Relaxed structures from a DFT study of AlMe2(OiPr) adsorbed on bare Ti(0001)

They can include metastable forms and reference structures, such as a clean host or a free molecule. Learned potentials proposed many of the starting structures, and made any amorphous part.

A slab (AlC5H13OTi64, net moment 5.5 μB), relaxed in r2SCAN+rVV10 with the first 32 atoms held:
84
Lattice="11.7103 0 0 -5.8552 10.1414 0 0 0 31" pbc="T T F"
Ti 0 1.69 5
Ti 2.928 1.69 5
Ti 5.855 1.69 5
Ti 8.783 1.69 5
Ti -1.464 4.226 5
Ti 1.464 4.226 5
Ti 4.391 4.226 5
Ti 7.319 4.226 5
Ti -2.928 6.761 5
Ti 0 6.761 5
Ti 2.928 6.761 5
Ti 5.855 6.761 5
Ti -4.391 9.296 5
Ti -1.464 9.296 5
Ti 1.464 9.296 5
Ti 4.391 9.296 5
Ti 1.464 0.845 7.313
Ti 4.391 0.845 7.313
Ti 7.319 0.845 7.313
Ti 10.246 0.845 7.313
Ti 0 3.381 7.313
Ti 2.928 3.381 7.313
Ti 5.855 3.381 7.313
Ti 8.783 3.381 7.313
Ti -1.464 5.916 7.313
Ti 1.464 5.916 7.313
Ti 4.391 5.916 7.313
Ti 7.319 5.916 7.313
Ti -2.928 8.451 7.313
Ti 0 8.451 7.313
Ti 2.928 8.451 7.313
Ti 5.855 8.451 7.313
Ti -2.809 6.844 9.635
Ti 5.734 6.841 9.636
Ti 7.33 4.066 9.659
Ti 1.464 4.243 9.727
Ti 1.481 9.294 9.731
Ti 2.914 1.642 9.807
Ti 0.033 1.651 9.785
Ti 5.787 1.693 9.793
Ti 8.853 1.705 9.791
Ti -1.55 4.263 9.787
Ti 4.489 4.269 9.775
Ti 0.018 6.696 9.774
Ti 2.91 6.701 9.794
Ti -4.395 9.23 9.814
Ti -1.477 9.335 9.802
Ti 4.41 9.33 9.776
Ti 7.315 5.926 11.539
Ti 7.323 0.865 11.924
Ti -0.019 3.392 11.892
Ti 2.956 3.416 11.878
Ti 0.031 8.414 11.891
Ti 2.937 8.429 11.921
Ti 10.272 0.839 12.02
Ti 5.909 3.437 12.045
Ti -1.571 5.945 12.025
Ti 1.457 5.887 12.004
Ti 4.5 5.932 12.037
Ti -2.941 8.4 12.044
Ti 5.852 8.396 12.04
Ti 1.455 0.771 12.096
Ti 4.38 0.846 12.056
Ti 8.735 3.439 12.064
O -2.843 10.072 13.318
C 5.738 10.099 13.726
Al 7.31 5.99 13.972
H 10.655 0.357 14.162
H 5.813 9.085 14.175
H 0.657 0.537 14.254
H -1.565 8.19 14.763
C -2.755 9.999 14.784
H -0.618 9.691 14.858
H 2.263 1.85 15.025
H 4.029 1.786 15.043
H -3.657 9.469 15.107
C -1.538 9.197 15.191
C 3.122 1.26 15.356
C 7.339 6.118 15.939
H 6.378 6.461 16.334
H -3.604 6.819 16.283
H -1.505 9.105 16.279
H 3.109 1.215 16.447
H 7.556 5.15 16.399

A slab (AlC5H13OTi64, net moment 5.1 μB), relaxed in r2SCAN+rVV10 with the first 32 atoms held:
84
Lattice="11.7103 0 0 -5.8552 10.1414 0 0 0 31" pbc="T T F"
Ti 0 1.69 5
Ti 2.928 1.69 5
Ti 5.855 1.69 5
Ti 8.783 1.69 5
Ti -1.464 4.226 5
Ti 1.464 4.226 5
Ti 4.391 4.226 5
Ti 7.319 4.226 5
Ti -2.928 6.761 5
Ti 0 6.761 5
Ti 2.928 6.761 5
Ti 5.855 6.761 5
Ti -4.391 9.296 5
Ti -1.464 9.296 5
Ti 1.464 9.296 5
Ti 4.391 9.296 5
Ti 1.464 0.845 7.313
Ti 4.391 0.845 7.313
Ti 7.319 0.845 7.313
Ti 10.246 0.845 7.313
Ti 0 3.381 7.313
Ti 2.928 3.381 7.313
Ti 5.855 3.381 7.313
Ti 8.783 3.381 7.313
Ti -1.464 5.916 7.313
Ti 1.464 5.916 7.313
Ti 4.391 5.916 7.313
Ti 7.319 5.916 7.313
Ti -2.928 8.451 7.313
Ti 0 8.451 7.313
Ti 2.928 8.451 7.313
Ti 5.855 8.451 7.313
Ti 7.303 4.16 9.745
Ti -1.54 4.308 9.688
Ti 1.527 4.285 9.679
Ti 5.811 6.738 9.728
Ti -2.94 6.774 9.724
Ti 1.46 9.301 9.731
Ti 0.049 1.64 9.793
Ti 2.905 1.679 9.751
Ti 5.896 1.691 9.76
Ti 8.927 1.693 9.822
Ti 4.389 4.164 9.797
Ti 0.02 6.751 9.768
Ti 2.923 6.795 9.773
Ti -4.392 9.265 9.773
Ti -1.448 9.287 9.771
Ti 4.409 9.38 9.857
Ti -0.03 3.47 11.781
Ti 4.408 0.873 11.94
Ti 7.391 0.851 11.934
Ti 4.34 5.862 11.947
Ti 7.293 5.879 11.877
Ti -1.476 5.978 11.924
Ti -2.89 8.43 11.938
Ti 2.917 8.485 11.943
Ti 1.536 0.752 12.041
Ti 2.769 3.303 11.985
Ti 5.835 3.356 11.997
Ti 8.757 3.396 11.973
Ti 1.44 5.873 11.999
Ti 5.853 8.315 11.959
Ti 0.042 8.457 11.962
Ti 10.386 0.901 12.264
H -1.464 3.956 13.25
H 9.413 2.176 13.514
C -1.329 2.864 13.657
O 0.414 0.6 13.839
Al 0.754 2.492 14.082
H 6.346 7.951 14.194
H 4.7 8.672 14.412
H -1.461 3.067 14.729
C 5.706 8.584 14.84
H -3.348 9.236 14.793
C -5.369 9.932 15.062
C -3.934 9.8 15.527
H 2.394 0.63 15.666
H -0.098 0.34 15.807
H 5.62 8.034 15.779
C 1.084 2.946 15.968
H 0.714 3.965 16.125
H 2.152 2.968 16.201
H -3.904 9.262 16.477
H 0.6 2.306 16.711

A slab (AlC5H13OTi64, net moment 6.5 μB), relaxed in r2SCAN+rVV10 with the first 32 atoms held:
84
Lattice="11.7103 0 0 -5.8552 10.1414 0 0 0 31" pbc="T T F"
Ti 0 1.69 5
Ti 2.928 1.69 5
Ti 5.855 1.69 5
Ti 8.783 1.69 5
Ti -1.464 4.226 5
Ti 1.464 4.226 5
Ti 4.391 4.226 5
Ti 7.319 4.226 5
Ti -2.928 6.761 5
Ti 0 6.761 5
Ti 2.928 6.761 5
Ti 5.855 6.761 5
Ti -4.391 9.296 5
Ti -1.464 9.296 5
Ti 1.464 9.296 5
Ti 4.391 9.296 5
Ti 1.464 0.845 7.313
Ti 4.391 0.845 7.313
Ti 7.319 0.845 7.313
Ti 10.246 0.845 7.313
Ti 0 3.381 7.313
Ti 2.928 3.381 7.313
Ti 5.855 3.381 7.313
Ti 8.783 3.381 7.313
Ti -1.464 5.916 7.313
Ti 1.464 5.916 7.313
Ti 4.391 5.916 7.313
Ti 7.319 5.916 7.313
Ti -2.928 8.451 7.313
Ti 0 8.451 7.313
Ti 2.928 8.451 7.313
Ti 5.855 8.451 7.313
Ti 0.003 1.689 9.733
Ti 1.454 4.143 9.704
Ti 7.322 4.224 9.731
Ti -0.025 6.785 9.712
Ti 2.928 6.758 9.704
Ti 1.427 9.31 9.712
Ti 4.462 9.346 9.705
Ti 2.986 1.693 9.765
Ti 5.858 1.716 9.773
Ti 8.782 1.674 9.764
Ti -1.45 4.232 9.764
Ti 4.346 4.321 9.829
Ti -2.947 6.745 9.772
Ti 5.748 6.755 9.833
Ti -4.367 9.241 9.768
Ti -1.432 9.276 9.815
Ti 1.455 5.833 11.838
Ti 2.995 8.501 11.829
Ti 1.494 0.827 11.909
Ti 10.264 0.876 11.939
Ti -0.017 3.35 11.94
Ti 5.849 3.415 11.942
Ti 8.768 3.389 11.938
Ti 7.287 5.905 11.943
Ti 4.444 0.817 11.986
Ti 7.339 0.804 11.975
Ti 2.935 3.339 12.003
Ti -1.417 5.918 11.971
Ti -2.878 8.419 11.987
Ti 0.169 8.353 12.024
Ti 5.893 8.465 12.012
Ti 4.287 5.977 12.206
H 1.805 4.423 13.348
H 4.381 8.907 13.351
H 3.735 4.536 13.56
H 5.234 7.176 13.587
C 2.714 5.105 13.689
C 4.242 7.787 13.709
Al 2.199 7.195 14.012
H 2.591 5.003 14.775
H 4.269 7.964 14.793
H -0.538 8.17 15.14
H -0.132 5.714 15.646
O 2.015 7.357 15.707
H 0.377 9.411 16.018
C -0.11 8.44 16.114
C 0.247 6.003 16.632
C 0.888 7.381 16.558
H -0.934 8.53 16.826
H 0.977 5.258 16.956
H -0.589 5.992 17.335
H 1.257 7.65 17.558

A slab (AlC5H13OTi64, net moment 6.6 μB), relaxed in r2SCAN+rVV10 with the first 32 atoms held:
84
Lattice="11.7103 0 0 -5.8552 10.1414 0 0 0 31" pbc="T T F"
Ti 0 1.69 5
Ti 2.928 1.69 5
Ti 5.855 1.69 5
Ti 8.783 1.69 5
Ti -1.464 4.226 5
Ti 1.464 4.226 5
Ti 4.391 4.226 5
Ti 7.319 4.226 5
Ti -2.928 6.761 5
Ti 0 6.761 5
Ti 2.928 6.761 5
Ti 5.855 6.761 5
Ti -4.391 9.296 5
Ti -1.464 9.296 5
Ti 1.464 9.296 5
Ti 4.391 9.296 5
Ti 1.464 0.845 7.313
Ti 4.391 0.845 7.313
Ti 7.319 0.845 7.313
Ti 10.246 0.845 7.313
Ti 0 3.381 7.313
Ti 2.928 3.381 7.313
Ti 5.855 3.381 7.313
Ti 8.783 3.381 7.313
Ti -1.464 5.916 7.313
Ti 1.464 5.916 7.313
Ti 4.391 5.916 7.313
Ti 7.319 5.916 7.313
Ti -2.928 8.451 7.313
Ti 0 8.451 7.313
Ti 2.928 8.451 7.313
Ti 5.855 8.451 7.313
Ti 1.362 4.268 9.596
Ti 2.933 1.554 9.725
Ti 5.799 1.69 9.712
Ti 4.514 4.255 9.695
Ti -0.031 6.796 9.713
Ti 1.506 9.215 9.727
Ti 0.058 1.72 9.782
Ti 8.817 1.733 9.767
Ti 7.382 4.192 9.77
Ti -1.472 4.257 9.792
Ti 2.997 6.649 9.813
Ti 5.795 6.732 9.797
Ti -2.933 6.83 9.78
Ti -4.438 9.297 9.822
Ti 4.369 9.319 9.753
Ti -1.416 9.37 9.849
Ti 2.852 3.447 11.652
Ti 7.309 0.811 11.869
Ti 1.392 5.885 11.88
Ti 7.314 5.902 11.93
Ti 0.049 8.448 11.939
Ti 5.788 8.396 11.942
Ti 10.29 0.832 11.954
Ti 5.926 3.325 11.983
Ti 0.063 3.417 11.986
Ti 8.849 3.377 12.018
Ti -1.48 5.972 11.963
Ti 2.968 8.371 11.97
Ti -2.903 8.553 12.036
Ti 1.49 0.903 12.056
Ti 4.415 1.03 12.129
Ti 4.344 5.709 12.178
H 6.06 1.638 13.027
O 2.941 0.08 13.305
C 4.149 3.35 13.362
H 5 4.172 13.538
Al 2.204 4.074 13.997
H 4.24 2.87 14.351
C 2.872 0.144 14.77
H -5.041 9.623 14.837
H 5.009 0.475 14.951
H 2.606 1.184 15.001
H -3.845 8.322 15.015
H -1.349 8.924 15.111
C -4.071 9.363 15.271
C -1.624 9.957 15.347
C 2.112 4.189 15.957
H 1.113 4.47 16.295
H 2.811 4.944 16.331
H 2.37 3.242 16.441
H -4.151 9.44 16.357
H -1.644 10.069 16.433

The free adsorbate (AlC5H13O), relaxed in r2SCAN+rVV10:
20
AlC5H13O
Al -0.503 1.337 -0.252
C -1.431 2.268 -1.679
H -2.376 2.693 -1.328
H -1.659 1.609 -2.518
H -0.846 3.109 -2.063
C 0.239 2.208 1.326
H -0.405 3.012 1.693
H 1.202 2.673 1.089
H 0.418 1.52 2.155
C 1.712 -1.53 -0.061
C 0.265 -1.341 0.365
C -0.536 -2.625 0.231
O -0.341 -0.343 -0.436
H 2.199 -2.305 0.534
H 2.273 -0.601 0.061
H 1.752 -1.821 -1.113
H 0.251 -1.028 1.421
H -1.571 -2.462 0.532
H -0.531 -2.955 -0.81
H -0.113 -3.416 0.852

A slab (AlC5H13OTi64, net moment 9.8 μB), relaxed in rev-vdW-DF2 with the first 32 atoms held:
84
Lattice="11.6682 0 0 -5.8341 10.1049 0 0 0 30.8884" pbc="T T F"
Ti 0 1.684 4.982
Ti 2.917 1.684 4.982
Ti 5.834 1.684 4.982
Ti 8.751 1.684 4.982
Ti -1.459 4.211 4.982
Ti 1.459 4.211 4.982
Ti 4.375 4.211 4.982
Ti 7.293 4.211 4.982
Ti -2.917 6.737 4.982
Ti 0 6.737 4.982
Ti 2.917 6.737 4.982
Ti 5.834 6.737 4.982
Ti -4.375 9.262 4.982
Ti -1.459 9.262 4.982
Ti 1.459 9.262 4.982
Ti 4.375 9.262 4.982
Ti 1.459 0.842 7.287
Ti 4.375 0.842 7.287
Ti 7.293 0.842 7.287
Ti 10.209 0.842 7.287
Ti 0 3.369 7.287
Ti 2.918 3.369 7.287
Ti 5.834 3.369 7.287
Ti 8.751 3.369 7.287
Ti -1.459 5.895 7.287
Ti 1.459 5.895 7.287
Ti 4.375 5.895 7.287
Ti 7.293 5.895 7.287
Ti -2.917 8.421 7.287
Ti 0 8.421 7.287
Ti 2.918 8.421 7.287
Ti 5.834 8.421 7.287
Ti 2.899 1.527 9.568
Ti 1.311 4.298 9.559
Ti 4.526 4.3 9.573
Ti 8.814 1.687 9.688
Ti 5.739 1.77 9.7
Ti 7.302 4.121 9.669
Ti -1.498 4.171 9.698
Ti 2.917 6.623 9.694
Ti -2.934 6.717 9.651
Ti 0.036 6.817 9.706
Ti 5.753 6.816 9.683
Ti -4.435 9.246 9.72
Ti -1.38 9.278 9.687
Ti 1.42 9.26 9.655
Ti 4.405 9.33 9.72
Ti 0.056 1.722 9.774
Ti 2.904 3.362 11.462
Ti 7.289 0.867 11.764
Ti -1.434 5.929 11.802
Ti 7.237 5.861 11.771
Ti -2.849 8.407 11.771
Ti 2.911 8.396 11.75
Ti 4.321 0.891 11.896
Ti 0.07 3.429 11.932
Ti 8.719 3.36 11.906
Ti 1.467 5.799 11.917
Ti 4.359 5.811 11.927
Ti 0.033 8.446 11.933
Ti 5.805 8.408 11.946
Ti 1.528 0.853 11.951
Ti 10.233 0.886 12.002
Ti 5.76 3.414 11.952
O -5.733 10.06 13.215
C -1.5 2.683 13.588
Al 2.785 3.414 13.903
H -0.575 3.154 14.023
H 9.352 3.321 14.014
H 10.059 1.737 14.158
H -3.469 9.859 14.688
C -5.641 10.023 14.696
H -4.328 8.295 14.801
H 4.778 8.269 14.946
H 3.864 9.795 14.918
H 0.214 0.975 15.012
C -4.347 9.351 15.12
C 4.801 9.327 15.26
C 2.69 3.347 15.879
H 2.607 2.308 16.237
H -4.258 9.384 16.217
H 3.592 3.783 16.336
H 1.819 3.906 16.256
H 4.825 9.363 16.359

A slab (AlC5H13OTi64, net moment 3.5 μB), relaxed in vdW-DF2 with the first 32 atoms held:
84
Lattice="11.8977 0 0 -5.9488 10.3037 0 0 0 31.496" pbc="T T F"
Ti 0 1.717 5.08
Ti 2.975 1.717 5.08
Ti 5.949 1.717 5.08
Ti 8.924 1.717 5.08
Ti -1.487 4.294 5.08
Ti 1.487 4.294 5.08
Ti 4.461 4.294 5.08
Ti 7.436 4.294 5.08
Ti -2.975 6.869 5.08
Ti 0 6.869 5.08
Ti 2.975 6.869 5.08
Ti 5.949 6.869 5.08
Ti -4.461 9.445 5.08
Ti -1.487 9.445 5.08
Ti 1.487 9.445 5.08
Ti 4.461 9.445 5.08
Ti 1.487 0.859 7.43
Ti 4.461 0.859 7.43
Ti 7.436 0.859 7.43
Ti 10.41 0.859 7.43
Ti 0 3.435 7.43
Ti 2.975 3.435 7.43
Ti 5.949 3.435 7.43
Ti 8.924 3.435 7.43
Ti -1.487 6.011 7.43
Ti 1.487 6.011 7.43
Ti 4.461 6.011 7.43
Ti 7.436 6.011 7.43
Ti -2.975 8.586 7.43
Ti 0 8.586 7.43
Ti 2.975 8.586 7.43
Ti 5.949 8.586 7.43
Ti 8.877 1.732 9.832
Ti 1.398 4.345 9.827
Ti 4.501 4.324 9.836
Ti -3.022 6.833 9.841
Ti 0.019 6.922 9.845
Ti -1.423 9.436 9.833
Ti 4.435 9.399 9.818
Ti 2.952 1.608 9.851
Ti 0.115 1.772 9.943
Ti 5.899 1.766 9.879
Ti -1.456 4.188 9.926
Ti 7.433 4.319 9.854
Ti 2.976 6.843 9.877
Ti 5.986 6.888 9.855
Ti -4.525 9.537 9.907
Ti 1.472 9.45 9.882
Ti 10.44 0.851 11.944
Ti 2.922 3.39 11.935
Ti -1.466 6.022 11.994
Ti -2.962 8.606 11.968
Ti 5.929 8.626 12.043
Ti 4.427 0.811 12.057
Ti 7.429 0.863 12.071
Ti 8.878 3.404 12.055
Ti 5.963 3.454 12.093
Ti 1.481 5.979 12.066
Ti 4.502 6.028 12.066
Ti 7.43 6.001 12.098
Ti 0.01 8.571 12.111
Ti 2.974 8.597 12.066
Ti 0.127 3.47 12.358
Ti 1.585 0.84 12.605
H -1.028 3.765 14.259
O 1.577 1.049 14.596
Al 1.747 2.964 14.592
C -0.191 3.58 14.964
H 6.374 8.867 15.08
H -2.94 9.116 15.323
H -0.093 4.515 15.524
H -0.591 2.815 15.643
H 5.325 10.189 15.633
C 6.246 9.642 15.842
C 1.503 0.28 15.867
H 3.971 3.058 15.94
H 3.664 0.269 16.096
C 2.979 3.505 16.054
H 3.113 4.591 16.066
C -3.115 9.864 16.101
H 1.355 1.026 16.655
H 6.143 9.147 16.812
H 2.595 3.214 17.039
H -3.132 9.356 17.07

A slab (AlC5H13OTi64, net moment 9.9 μB), relaxed in rev-vdW-DF2 with the first 32 atoms held:
84
Lattice="11.6682 0 0 -5.8341 10.1049 0 0 0 30.8884" pbc="T T F"
Ti 0 1.684 4.982
Ti 2.917 1.684 4.982
Ti 5.834 1.684 4.982
Ti 8.751 1.684 4.982
Ti -1.459 4.211 4.982
Ti 1.459 4.211 4.982
Ti 4.375 4.211 4.982
Ti 7.293 4.211 4.982
Ti -2.917 6.737 4.982
Ti 0 6.737 4.982
Ti 2.917 6.737 4.982
Ti 5.834 6.737 4.982
Ti -4.375 9.262 4.982
Ti -1.459 9.262 4.982
Ti 1.459 9.262 4.982
Ti 4.375 9.262 4.982
Ti 1.459 0.842 7.287
Ti 4.375 0.842 7.287
Ti 7.293 0.842 7.287
Ti 10.209 0.842 7.287
Ti 0 3.369 7.287
Ti 2.918 3.369 7.287
Ti 5.834 3.369 7.287
Ti 8.751 3.369 7.287
Ti -1.459 5.895 7.287
Ti 1.459 5.895 7.287
Ti 4.375 5.895 7.287
Ti 7.293 5.895 7.287
Ti -2.917 8.421 7.287
Ti 0 8.421 7.287
Ti 2.918 8.421 7.287
Ti 5.834 8.421 7.287
Ti 1.342 4.256 9.514
Ti 5.751 1.692 9.645
Ti 4.499 4.258 9.633
Ti -0.085 6.795 9.61
Ti 2.92 1.527 9.669
Ti 0.052 1.743 9.695
Ti 8.77 1.767 9.688
Ti -1.475 4.242 9.687
Ti 7.39 4.195 9.653
Ti 3.027 6.636 9.717
Ti 5.784 6.702 9.719
Ti -2.922 6.807 9.661
Ti 1.501 9.126 9.656
Ti -4.435 9.282 9.735
Ti 4.337 9.299 9.669
Ti -1.367 9.362 9.807
Ti 2.844 3.445 11.572
Ti 7.27 0.781 11.728
Ti 1.424 5.898 11.715
Ti 10.233 0.827 11.819
Ti 7.323 5.893 11.811
Ti -1.473 5.954 11.85
Ti 5.763 8.35 11.83
Ti 1.455 0.892 11.94
Ti 5.977 3.325 11.861
Ti 0.059 3.437 11.874
Ti 8.832 3.382 11.926
Ti 2.995 8.315 11.885
Ti 0.082 8.391 11.882
Ti -2.886 8.495 11.894
Ti 4.402 1.066 12.105
Ti 4.384 5.702 12.075
H 6.084 1.651 12.916
O 2.914 0.047 13.191
C 4.17 3.329 13.246
H 5.054 4.133 13.418
Al 2.203 4.222 13.895
H 4.198 2.894 14.268
C 2.811 0.124 14.67
H -5.027 9.389 14.724
H 4.927 0.642 14.873
H 2.451 1.149 14.876
H -3.716 8.191 14.936
H -1.277 9.011 15.065
C -4.036 9.219 15.174
C -1.643 10.029 15.273
C 2.18 4.293 15.867
H 1.236 4.726 16.232
H 3.006 4.914 16.249
H 2.282 3.291 16.316
H -4.134 9.31 16.266
H 4.143 0.064 16.363

A slab (AlC5H13OTi64, net moment 3.1 μB), relaxed in vdW-DF2 with the first 32 atoms held:
84
Lattice="11.8977 0 0 -5.9488 10.3037 0 0 0 31.496" pbc="T T F"
Ti 0 1.717 5.08
Ti 2.975 1.717 5.08
Ti 5.949 1.717 5.08
Ti 8.924 1.717 5.08
Ti -1.487 4.294 5.08
Ti 1.487 4.294 5.08
Ti 4.461 4.294 5.08
Ti 7.436 4.294 5.08
Ti -2.975 6.869 5.08
Ti 0 6.869 5.08
Ti 2.975 6.869 5.08
Ti 5.949 6.869 5.08
Ti -4.461 9.445 5.08
Ti -1.487 9.445 5.08
Ti 1.487 9.445 5.08
Ti 4.461 9.445 5.08
Ti 1.487 0.859 7.43
Ti 4.461 0.859 7.43
Ti 7.436 0.859 7.43
Ti 10.41 0.859 7.43
Ti 0 3.435 7.43
Ti 2.975 3.435 7.43
Ti 5.949 3.435 7.43
Ti 8.924 3.435 7.43
Ti -1.487 6.011 7.43
Ti 1.487 6.011 7.43
Ti 4.461 6.011 7.43
Ti 7.436 6.011 7.43
Ti -2.975 8.586 7.43
Ti 0 8.586 7.43
Ti 2.975 8.586 7.43
Ti 5.949 8.586 7.43
Ti 1.399 4.338 9.732
Ti 8.962 1.776 9.846
Ti -2.959 6.903 9.848
Ti -0.052 6.884 9.814
Ti 5.919 6.882 9.84
Ti 1.509 9.369 9.833
Ti 2.982 1.591 9.88
Ti 5.853 1.747 9.859
Ti 0.049 1.752 9.878
Ti 7.462 4.234 9.883
Ti -1.515 4.315 9.882
Ti 4.566 4.363 9.862
Ti 3.005 6.818 9.887
Ti -4.492 9.461 9.914
Ti 4.425 9.483 9.861
Ti -1.432 9.527 9.973
Ti 2.917 3.492 11.881
Ti 7.426 0.845 11.973
Ti 1.465 5.97 12.018
Ti 7.435 6.003 12.007
Ti 5.891 8.551 12.044
Ti 10.423 0.865 12.055
Ti 8.968 3.423 12.128
Ti 0.074 3.475 12.104
Ti -1.497 6.046 12.086
Ti 0.073 8.534 12.068
Ti -2.946 8.604 12.124
Ti 3.004 8.562 12.098
Ti 1.471 0.882 12.175
Ti 5.987 3.364 12.204
Ti 4.488 6.033 12.153
Ti 4.495 0.977 12.336
H 6.166 1.605 13.175
O -3.021 10.276 13.474
C 4.124 3.11 13.688
H 4.925 3.807 14.057
Al 2.228 4.151 14.236
H 4.083 2.361 14.491
H -5.207 9.653 15.015
C -3.119 10.281 14.987
H 4.986 0.251 15.241
H 2.583 1.011 15.245
H -4.046 8.32 15.189
H -1.504 8.869 15.335
C -4.249 9.362 15.453
C -1.765 9.9 15.59
C 2.043 4.275 16.212
H 1.114 4.772 16.502
H -4.34 9.429 16.541
H 2.875 4.836 16.648
H 2.043 3.279 16.669
H -1.817 9.984 16.678
